Relaxed surfaces of Al2SbBi (Pmc21)

Miller indices refer to the conventional cell with roughly a = 4.4 Å, b = 7.7 Å, c = 7.3 Å. A slab's termination, or an adsorbate's site, needn't be the most stable one. Unless it was free, the lattice is the bulk crystal's, which may come from another functional.

A (010) slab (4 Al, 2 Bi and 2 Sb atoms), relaxed in RPBE:
8
Lattice="4.4954 0 0 0 7.4076 0 0 0 19.6439" pbc="T T F"
Bi 2.248 4.572 6.909
Al 2.248 7.092 7.944
Sb 0 1.083 8.541
Al 0 3.915 8.475
Sb 0 4.787 11.103
Al 0 0.211 11.169
Al 2.248 3.388 11.7
Bi 2.248 0.868 12.735

A (010) slab with N added as an adsorbate (8 Al, 4 Bi, 1 N and 4 Sb atoms), relaxed in RPBE with the first 8 atoms held:
17
Lattice="4.4954 7.4076 0 -4.4954 7.4076 0 0 0 19.6439" pbc="T T F"
Bi -2.248 4.572 5.659
Bi 2.248 4.572 5.659
Al -2.248 7.092 6.694
Al 2.248 7.092 6.694
Al 0 3.915 7.225
Al 0 11.323 7.225
Sb 0 1.083 7.291
Sb 0 8.491 7.291
Sb -0.141 4.988 9.749
Sb 0.086 12.147 9.835
Al 0.062 0.183 9.936
Al -0.048 7.751 9.934
Al 2.262 10.696 10.435
N 1.402 4.62 10.946
Al -1.983 10.651 10.885
Bi 2.277 8.176 11.482
Bi -2.22 8.071 11.641

A (010) slab (8 Al, 4 Bi and 4 Sb atoms), relaxed in RPBE with the first 8 atoms held:
16
Lattice="4.4954 7.4076 0 -4.4954 7.4076 0 0 0 19.6439" pbc="T T F"
Bi -2.248 4.572 5.659
Bi 2.248 4.572 5.659
Al -2.248 7.092 6.694
Al 2.248 7.092 6.694
Al 0 3.915 7.225
Al 0 11.323 7.225
Sb 0 1.083 7.291
Sb 0 8.491 7.291
Sb -0.004 4.794 9.841
Sb -0.002 12.199 9.841
Al -0.006 0.214 9.922
Al -0.008 7.624 9.921
Al -2.252 10.81 10.459
Al 2.245 10.806 10.455
Bi -2.254 8.284 11.49
Bi 2.24 8.281 11.49
